Relaxed surfaces of YZn2Pr2Ca (P4mm)

Miller indices refer to the conventional cell with roughly a = 3.7 Å, c = 12.7 Å. A slab's termination, or an adsorbate's site, needn't be the most stable one. Unless it was free, the lattice is the bulk crystal's, which may come from another functional.

A (001) slab (1 Ca, 2 Pr, 1 Y and 2 Zn atoms), relaxed in r2SCAN with the first 2 atoms held:
6
Lattice="3.6108 0 0 0 3.6108 0 0 0 25.5912" pbc="T T F"
Y 0 0 11.375
Zn 1.805 1.805 13.057
Ca 0 0 7.857
Zn 1.805 1.805 9.628
Pr 0 0 14.981
Pr 1.805 1.805 17.661
